Relaxed structures: Fm-3m SrO(100) on P63/mmc BN(0001)

5 cells of SrO(100) on 12 of BN(0001), with [001] along [11-20]; the film is strained by +1.0% and −2.8% in the plane and +0.7% along its normal. The learned potential PET-MAD placed the film on the substrate, for up to three pairs of terminations. DFT then relaxed up to 6 Å on each side of the interface, with the rest of the substrate held and the rest of the film rigid, and the same atoms of each slab alone.

The interface (72 B, 72 N, 35 O and 35 Sr atoms), relaxed in r2SCAN+rVV10:
214
Lattice="5.0046 0 0 -2.5023 13.0023 0 0 0 50.4" pbc="T T F"
N 1.268 0.723 7.524
N 3.77 0.723 7.524
B 0.017 1.445 7.524
B 2.519 1.445 7.524
N 0.016 2.89 7.524
N 2.519 2.89 7.524
B 1.268 3.612 7.524
B 3.77 3.612 7.524
N 1.268 5.057 7.524
N 3.77 5.057 7.524
B 0.017 5.779 7.524
B 2.519 5.779 7.524
N 0.016 7.224 7.524
N 2.519 7.224 7.524
B -1.235 7.946 7.524
B 1.268 7.946 7.524
N -1.235 9.391 7.524
N 1.268 9.391 7.524
B 0.017 10.113 7.524
B 2.519 10.113 7.524
N 0.016 11.558 7.524
N 2.519 11.558 7.524
B -1.235 12.28 7.524
B 1.268 12.28 7.524
B 1.242 0.713 10.847
B 3.744 0.713 10.847
N -0.01 1.436 10.847
N 2.493 1.436 10.847
B -0.01 2.88 10.847
B 2.493 2.88 10.847
N 1.241 3.603 10.847
N 3.744 3.603 10.847
B 1.242 5.047 10.847
B 3.744 5.047 10.847
N -0.01 5.77 10.847
N 2.493 5.77 10.847
B -0.01 7.214 10.847
B 2.493 7.214 10.847
N -1.261 7.937 10.847
N 1.241 7.937 10.847
B -1.261 9.381 10.847
B 1.242 9.381 10.847
N -0.01 10.104 10.847
N 2.493 10.104 10.847
B -0.01 11.548 10.847
B 2.493 11.548 10.847
N -1.261 12.271 10.847
N 1.241 12.271 10.847
N 1.251 0.722 14.215
N 3.753 0.722 14.215
B 0 1.445 14.215
B 2.502 1.445 14.215
N 0 2.889 14.215
N 2.502 2.889 14.215
B 1.251 3.612 14.215
B 3.753 3.612 14.215
N 1.251 5.056 14.215
N 3.753 5.056 14.215
B 0 5.779 14.215
B 2.502 5.779 14.215
N 0 7.223 14.215
N 2.502 7.223 14.215
B -1.251 7.946 14.215
B 1.251 7.946 14.215
N -1.251 9.39 14.215
N 1.251 9.39 14.215
B 0 10.113 14.215
B 2.502 10.113 14.215
N 0 11.558 14.215
N 2.502 11.558 14.215
B -1.251 12.28 14.215
B 1.251 12.28 14.215
B 1.251 0.722 17.451
B 3.753 0.722 17.451
N 0 1.445 17.451
N 2.502 1.445 17.451
B 0 2.889 17.451
B 2.502 2.889 17.451
N 1.251 3.612 17.451
N 3.753 3.612 17.451
B 1.251 5.056 17.451
B 3.753 5.056 17.451
N 0 5.779 17.451
N 2.502 5.779 17.451
B 0 7.223 17.451
B 2.502 7.223 17.451
N -1.251 7.946 17.451
N 1.251 7.946 17.451
B -1.251 9.39 17.451
B 1.251 9.39 17.451
N 0 10.113 17.451
N 2.502 10.113 17.451
B 0 11.558 17.451
B 2.502 11.558 17.451
N -1.251 12.28 17.451
N 1.251 12.28 17.451
N 1.256 0.734 20.765
N 3.758 0.734 20.767
B 0.005 1.457 20.765
B 2.507 1.457 20.765
N 0.005 2.901 20.767
N 2.507 2.901 20.767
B 1.256 3.624 20.768
B 3.758 3.623 20.768
N 1.256 5.069 20.77
N 3.758 5.068 20.773
B 0.005 5.791 20.772
B 2.507 5.791 20.772
N 0.005 7.235 20.775
N 2.507 7.235 20.775
B -1.246 7.958 20.775
B 1.256 7.958 20.773
N -1.246 9.403 20.774
N 1.256 9.402 20.773
B 0.005 10.125 20.771
B 2.507 10.125 20.771
N 0.005 11.569 20.769
N 2.507 11.569 20.769
B -1.246 12.292 20.768
B 1.256 12.292 20.766
B 1.252 0.732 24.037
N -1.251 7.963 24.036
B -1.251 9.405 24.048
N -1.251 12.293 23.999
B 3.754 0.742 24.099
N 0.003 1.459 24.069
N 2.501 1.459 24.07
B 0.001 2.904 24.071
B 2.502 2.904 24.071
N 1.252 3.622 24.063
N 3.754 3.63 24.087
B 1.252 5.067 24.108
B 3.754 5.075 24.068
N 0.001 5.794 24.093
N 2.503 5.794 24.093
B -0.004 7.239 24.095
B 2.507 7.239 24.095
N -0.002 10.129 24.097
N 2.505 10.129 24.096
B -0.005 11.573 24.079
B 2.508 11.573 24.078
N 1.252 12.296 24.139
N 1.252 7.959 24.156
B 1.252 9.409 24.153
Sr 1.254 1.936 27.33
Sr 3.756 4.537 27.336
Sr 1.254 7.133 27.336
Sr -1.248 9.737 27.33
Sr 1.254 12.337 27.348
O 3.756 1.936 27.401
O 1.254 4.538 27.395
O -1.248 7.135 27.4
O 1.254 9.732 27.394
O -1.248 12.336 27.393
O 1.254 1.934 29.872
Sr 3.756 1.937 29.894
Sr 1.254 4.535 29.893
O 3.756 4.535 29.875
Sr -1.248 7.136 29.893
O 1.254 7.136 29.877
O -1.248 9.738 29.871
Sr 1.254 9.733 29.892
Sr -1.248 12.337 29.896
O 1.254 12.335 29.88
Sr 1.254 1.935 32.477
O 3.756 1.935 32.477
O 1.254 4.535 32.477
Sr 3.756 4.535 32.477
O -1.248 7.136 32.477
Sr 1.254 7.136 32.477
Sr -1.248 9.736 32.477
O 1.254 9.736 32.477
O -1.248 12.337 32.477
Sr 1.254 12.337 32.477
O 1.254 1.935 35.07
Sr 3.756 1.935 35.07
Sr 1.254 4.535 35.07
O 3.756 4.535 35.07
Sr -1.248 7.136 35.07
O 1.254 7.136 35.07
O -1.248 9.736 35.07
Sr 1.254 9.736 35.07
Sr -1.248 12.337 35.07
O 1.254 12.337 35.07
Sr 1.254 1.935 37.664
O 3.756 1.935 37.664
O 1.254 4.535 37.664
Sr 3.756 4.535 37.664
O -1.248 7.136 37.664
Sr 1.254 7.136 37.664
Sr -1.248 9.736 37.664
O 1.254 9.736 37.664
O -1.248 12.337 37.664
Sr 1.254 12.337 37.664
O 1.253 1.933 40.254
Sr 3.756 1.936 40.257
Sr 1.254 4.537 40.257
O 3.755 4.533 40.254
Sr -1.249 7.137 40.257
O 1.253 7.133 40.254
O -1.249 9.734 40.254
Sr 1.253 9.738 40.257
Sr -1.249 12.338 40.257
O 1.253 12.334 40.254
O 3.755 1.926 42.748
O 1.253 4.527 42.748
O -1.25 7.127 42.748
O 1.253 9.728 42.748
O -1.25 12.328 42.748
Sr 1.253 1.933 42.824
Sr 3.755 4.533 42.824
Sr 1.253 7.134 42.824
Sr -1.249 9.734 42.824
Sr 1.253 12.335 42.824

The strained slab of Fm-3m SrO(100) alone (35 O and 35 Sr atoms), relaxed in r2SCAN+rVV10:
70
Lattice="5.0046 0 0 -2.5023 13.0023 0 0 0 28.8" pbc="T T F"
Sr 1.255 1.937 6.664
O 3.758 1.935 6.726
O 1.255 4.535 6.726
Sr 3.758 4.538 6.664
O -1.247 7.136 6.726
Sr 1.255 7.138 6.664
Sr -1.247 9.739 6.664
O 1.255 9.736 6.726
O -1.247 12.337 6.726
Sr 1.255 12.339 6.664
O 1.256 1.937 9.198
Sr 3.758 1.938 9.225
Sr 1.256 4.538 9.224
O 3.758 4.538 9.198
Sr -1.247 7.139 9.224
O 1.256 7.138 9.198
O -1.247 9.739 9.198
Sr 1.255 9.739 9.224
Sr -1.247 12.34 9.224
O 1.256 12.339 9.198
Sr 1.256 1.939 11.806
O 3.759 1.939 11.806
O 1.256 4.539 11.806
Sr 3.759 4.539 11.806
O -1.246 7.14 11.806
Sr 1.256 7.14 11.806
Sr -1.246 9.74 11.806
O 1.256 9.74 11.806
O -1.246 12.34 11.806
Sr 1.256 12.34 11.806
O 1.256 1.939 14.4
Sr 3.759 1.939 14.4
Sr 1.256 4.539 14.4
O 3.759 4.539 14.4
Sr -1.246 7.14 14.4
O 1.256 7.14 14.4
O -1.246 9.74 14.4
Sr 1.256 9.74 14.4
Sr -1.246 12.34 14.4
O 1.256 12.34 14.4
Sr 1.256 1.939 16.993
O 3.759 1.939 16.993
O 1.256 4.539 16.993
Sr 3.759 4.539 16.993
O -1.246 7.14 16.993
Sr 1.256 7.14 16.993
Sr -1.246 9.74 16.993
O 1.256 9.74 16.993
O -1.246 12.34 16.993
Sr 1.256 12.34 16.993
O 1.255 1.936 19.584
Sr 3.758 1.94 19.587
Sr 1.256 4.54 19.587
O 3.757 4.537 19.584
Sr -1.247 7.141 19.587
O 1.255 7.137 19.584
O -1.247 9.738 19.584
Sr 1.256 9.741 19.587
Sr -1.247 12.342 19.587
O 1.255 12.338 19.584
O 3.757 1.93 22.078
O 1.255 4.53 22.078
O -1.248 7.131 22.078
O 1.255 9.731 22.078
O -1.248 12.332 22.078
Sr 1.255 1.937 22.154
Sr 3.757 4.537 22.154
Sr 1.255 7.137 22.154
Sr -1.247 9.738 22.154
Sr 1.255 12.338 22.154
